Relaxed surfaces of CrB2 (R-3m)

Miller indices refer to the conventional cell with roughly a = 2.9 Å, c = 19.4 Å. A slab's termination, or an adsorbate's site, needn't be the most stable one. Unless it was free, the lattice is the bulk crystal's, which may come from another functional.

A (10-14) slab (32 B and 16 Cr atoms), relaxed in r2SCAN:
48
Lattice="5.8115 0 0 -2.9001 7.1945 0 0 0 21.9888" pbc="T T F"
B -0.002 6.489 7.222
B 2.904 6.489 7.222
Cr -1.462 4.938 7.335
Cr 1.444 4.938 7.335
B -0.002 3.404 7.379
B 2.904 3.404 7.379
B -1.453 7.035 7.734
B 1.452 7.035 7.734
B 1.449 2.945 8.031
B 4.355 2.945 8.031
Cr -0.011 1.342 8.204
Cr 2.895 1.342 8.204
B -1.45 4.298 9.375
B 1.455 4.298 9.375
Cr 0 5.965 9.44
Cr 2.906 5.965 9.44
B 1.452 0.395 9.466
B 4.358 0.395 9.466
B 0 0.789 10.244
B 2.905 0.789 10.244
Cr 1.452 2.428 10.358
Cr 4.358 2.428 10.358
B -0.001 4.108 10.401
B 2.905 4.108 10.401
B 0.014 5.43 11.588
B 2.919 5.43 11.588
Cr -1.439 7.11 11.631
Cr 1.467 7.11 11.631
B 0.008 1.555 11.744
B 2.913 1.555 11.744
B 1.461 1.948 12.523
B 4.367 1.948 12.523
Cr 0.013 3.573 12.548
Cr 2.918 3.573 12.548
B -1.443 5.241 12.614
B 1.463 5.241 12.614
Cr 0.018 1.001 13.785
Cr 2.923 1.001 13.785
B -1.436 6.593 13.958
B 1.469 6.593 13.958
B 1.466 2.503 14.255
B 4.372 2.503 14.255
B 0.015 6.135 14.609
B 2.921 6.135 14.609
Cr -1.431 4.6 14.653
Cr 1.475 4.6 14.653
B 0.015 3.049 14.767
B 2.921 3.049 14.767

A (10-14) slab with H added as an adsorbate (64 B, 32 Cr and 1 H atoms, net moment 3.6 μB), relaxed in r2SCAN with the first 48 atoms held:
97
Lattice="2.9114 7.1945 0 -8.7116 7.1945 0 0 0 21.9888" pbc="T T F"
B -5.813 6.489 5.972
B -2.908 6.489 5.972
B -0.002 6.489 5.972
B -5.808 13.684 5.972
B -2.908 3.404 6.129
B -0.002 3.404 6.129
Cr -4.368 4.938 6.085
Cr -1.462 4.938 6.085
Cr 1.444 4.938 6.085
B -5.808 10.598 6.129
B -2.902 10.598 6.129
Cr -4.362 12.132 6.085
B -7.265 7.035 6.484
B -4.359 7.035 6.484
B -1.453 7.035 6.484
B 1.452 7.035 6.484
B -1.456 2.945 6.781
B -7.262 10.14 6.781
B -4.357 10.14 6.781
B -1.451 10.14 6.781
Cr -0.011 1.342 6.954
Cr -5.816 8.537 6.954
Cr -2.911 8.537 6.954
Cr -0.005 8.537 6.954
B -4.356 4.298 8.125
B -1.45 4.298 8.125
B 1.455 4.298 8.125
B -4.35 11.492 8.125
Cr -5.811 5.965 8.19
Cr -2.905 5.965 8.19
Cr 0 5.965 8.19
B -7.26 7.59 8.216
B -4.354 7.59 8.216
B -1.448 7.59 8.216
B 1.457 7.59 8.216
Cr -5.805 13.16 8.19
B 0 0.789 8.994
B -5.806 7.983 8.994
B -2.9 7.983 8.994
B 0.005 7.983 8.994
Cr -1.454 2.428 9.108
Cr -7.26 9.622 9.108
Cr -4.354 9.622 9.108
Cr -1.448 9.622 9.108
B -2.906 4.108 9.151
B -0.001 4.108 9.151
B -5.807 11.303 9.151
B -2.901 11.303 9.151
B -5.8 5.434 10.339
B -2.897 5.429 10.332
B 0.012 5.428 10.335
B -5.793 12.622 10.329
Cr -7.251 7.112 10.374
Cr -4.349 7.116 10.39
Cr -1.437 7.11 10.387
Cr 1.461 7.109 10.402
B 0.003 1.556 10.497
B -5.799 8.753 10.497
B -2.893 8.751 10.498
B 0.012 8.761 10.493
B -1.452 1.951 11.29
Cr -2.899 3.571 11.301
Cr 0.006 3.573 11.291
B -7.253 9.147 11.27
B -4.346 9.148 11.285
B -1.436 9.142 11.277
Cr -5.796 10.769 11.294
Cr -2.887 10.774 11.298
B -1.445 5.231 11.352
B 1.465 5.233 11.351
B -4.35 5.251 11.365
B -4.346 12.439 11.362
Cr 0.016 1.007 12.536
Cr -5.796 8.212 12.537
Cr -2.879 8.206 12.538
B -1.424 6.566 12.603
B 1.449 6.561 12.601
Cr 0.014 8.205 12.583
B -7.253 6.603 12.701
B -4.343 6.61 12.712
B -1.438 2.52 13.016
B -7.249 9.731 12.979
B -4.345 9.698 13.037
B -1.434 9.738 12.972
B -5.81 13.357 13.34
Cr -4.336 4.629 13.415
Cr -1.432 4.635 13.401
Cr 1.46 4.64 13.41
B -5.802 6.153 13.362
B -2.877 6.168 13.355
Cr -4.34 11.81 13.399
B -2.89 3.092 13.509
B 0.013 3.082 13.505
B 0.014 6.374 13.533
B -5.799 10.266 13.519
B -2.887 10.261 13.513
H 0.013 7.477 14.243

A (10-14) slab with H added as an adsorbate (64 B, 32 Cr and 1 H atoms, net moment 1.8 μB), relaxed in r2SCAN with the first 48 atoms held:
97
Lattice="2.9114 7.1945 0 -8.7116 7.1945 0 0 0 21.9888" pbc="T T F"
B -5.813 6.489 5.972
B -2.908 6.489 5.972
B -0.002 6.489 5.972
B -5.808 13.684 5.972
B -2.908 3.404 6.129
B -0.002 3.404 6.129
Cr -4.368 4.938 6.085
Cr -1.462 4.938 6.085
Cr 1.444 4.938 6.085
B -5.808 10.598 6.129
B -2.902 10.598 6.129
Cr -4.362 12.132 6.085
B -7.265 7.035 6.484
B -4.359 7.035 6.484
B -1.453 7.035 6.484
B 1.452 7.035 6.484
B -1.456 2.945 6.781
B -7.262 10.14 6.781
B -4.357 10.14 6.781
B -1.451 10.14 6.781
Cr -0.011 1.342 6.954
Cr -5.816 8.537 6.954
Cr -2.911 8.537 6.954
Cr -0.005 8.537 6.954
B -4.356 4.298 8.125
B -1.45 4.298 8.125
B 1.455 4.298 8.125
B -4.35 11.492 8.125
Cr -5.811 5.965 8.19
Cr -2.905 5.965 8.19
Cr 0 5.965 8.19
B -7.26 7.59 8.216
B -4.354 7.59 8.216
B -1.448 7.59 8.216
B 1.457 7.59 8.216
Cr -5.805 13.16 8.19
B 0 0.789 8.994
B -5.806 7.983 8.994
B -2.9 7.983 8.994
B 0.005 7.983 8.994
Cr -1.454 2.428 9.108
Cr -7.26 9.622 9.108
Cr -4.354 9.622 9.108
Cr -1.448 9.622 9.108
B -2.906 4.108 9.151
B -0.001 4.108 9.151
B -5.807 11.303 9.151
B -2.901 11.303 9.151
B -5.802 5.432 10.343
B -2.894 5.43 10.339
B 0.012 5.433 10.342
B -5.794 12.622 10.342
Cr -7.249 7.111 10.377
Cr -4.35 7.116 10.391
Cr -1.439 7.111 10.375
Cr 1.461 7.115 10.392
B 0.005 1.557 10.493
B -5.801 8.755 10.488
B -2.89 8.755 10.491
B 0.011 8.756 10.494
B -1.449 1.956 11.275
Cr -2.899 3.577 11.301
Cr 0.014 3.579 11.309
B -7.25 9.143 11.263
B -4.346 9.145 11.262
B -1.44 9.148 11.271
Cr -5.797 10.766 11.32
Cr -2.897 10.774 11.312
B -4.35 5.242 11.365
B -1.446 5.243 11.367
B 1.464 5.247 11.368
B -4.347 12.435 11.371
Cr 0.016 1.008 12.532
Cr -5.784 8.191 12.532
Cr -2.88 8.198 12.538
Cr 0.016 8.206 12.531
B -7.239 6.605 12.699
B -4.343 6.594 12.715
B -1.438 6.595 12.707
B 1.454 6.609 12.699
B -7.245 9.723 12.943
B -4.333 9.717 12.936
B -1.441 2.499 13.021
B -1.436 9.708 12.995
B -5.793 13.365 13.312
Cr -4.337 4.605 13.419
Cr -1.433 4.604 13.408
Cr 1.458 4.626 13.433
B -5.796 6.14 13.372
B -2.89 6.135 13.363
B 0.006 6.15 13.378
Cr -4.332 11.81 13.433
B -2.892 3.049 13.52
B 0.017 3.043 13.51
B -5.786 10.204 13.546
B -2.89 10.24 13.515
H -5.736 11.011 14.555

A (10-14) slab with H added as an adsorbate (64 B, 32 Cr and 1 H atoms, net moment 1.9 μB), relaxed in r2SCAN with the first 48 atoms held:
97
Lattice="2.9114 7.1945 0 -8.7116 7.1945 0 0 0 21.9888" pbc="T T F"
B -5.813 6.489 5.972
B -2.908 6.489 5.972
B -0.002 6.489 5.972
B -5.808 13.684 5.972
B -2.908 3.404 6.129
B -0.002 3.404 6.129
Cr -4.368 4.938 6.085
Cr -1.462 4.938 6.085
Cr 1.444 4.938 6.085
B -5.808 10.598 6.129
B -2.902 10.598 6.129
Cr -4.362 12.132 6.085
B -7.265 7.035 6.484
B -4.359 7.035 6.484
B -1.453 7.035 6.484
B 1.452 7.035 6.484
B -1.456 2.945 6.781
B -7.262 10.14 6.781
B -4.357 10.14 6.781
B -1.451 10.14 6.781
Cr -0.011 1.342 6.954
Cr -5.816 8.537 6.954
Cr -2.911 8.537 6.954
Cr -0.005 8.537 6.954
B -4.356 4.298 8.125
B -1.45 4.298 8.125
B 1.455 4.298 8.125
B -4.35 11.492 8.125
Cr -5.811 5.965 8.19
Cr -2.905 5.965 8.19
Cr 0 5.965 8.19
B -7.26 7.59 8.216
B -4.354 7.59 8.216
B -1.448 7.59 8.216
B 1.457 7.59 8.216
Cr -5.805 13.16 8.19
B 0 0.789 8.994
B -5.806 7.983 8.994
B -2.9 7.983 8.994
B 0.005 7.983 8.994
Cr -1.454 2.428 9.108
Cr -7.26 9.622 9.108
Cr -4.354 9.622 9.108
Cr -1.448 9.622 9.108
B -2.906 4.108 9.151
B -0.001 4.108 9.151
B -5.807 11.303 9.151
B -2.901 11.303 9.151
B -5.799 5.432 10.338
B -2.894 5.431 10.339
B 0.014 5.43 10.339
B -5.792 12.626 10.337
Cr -7.253 7.115 10.388
Cr -4.343 7.111 10.375
Cr -1.442 7.114 10.4
Cr 1.464 7.109 10.382
B 0.007 1.56 10.493
B -5.798 8.751 10.494
B -2.892 8.756 10.494
B 0.011 8.757 10.492
B -1.446 1.953 11.264
Cr -2.892 3.579 11.31
Cr 0.01 3.578 11.306
B -7.252 9.147 11.275
B -4.344 9.145 11.271
B -1.442 9.155 11.278
Cr -5.795 10.772 11.306
Cr -2.895 10.774 11.304
B -4.349 5.242 11.364
B -1.442 5.242 11.361
B 1.464 5.236 11.363
B -4.343 12.441 11.364
Cr 0.011 1.006 12.524
Cr -5.787 8.206 12.539
Cr -2.881 8.2 12.533
Cr 0.025 8.217 12.536
B -7.249 6.604 12.716
B -4.341 6.597 12.703
B -1.424 6.594 12.668
B 1.457 6.591 12.657
B -1.445 2.513 12.982
B -7.239 9.682 13.027
B -4.339 9.715 12.987
B -1.434 9.702 13.023
B -2.883 6.146 13.339
B -5.802 13.338 13.332
Cr -4.341 4.609 13.408
Cr -1.41 4.611 13.43
Cr 1.457 4.607 13.411
B -5.795 6.147 13.361
B 0.02 6.189 13.425
Cr -4.331 11.807 13.418
B 0.014 3.019 13.49
B -2.89 3.061 13.52
B -2.886 10.25 13.519
B -5.793 10.253 13.523
H 0.021 5.478 14.515
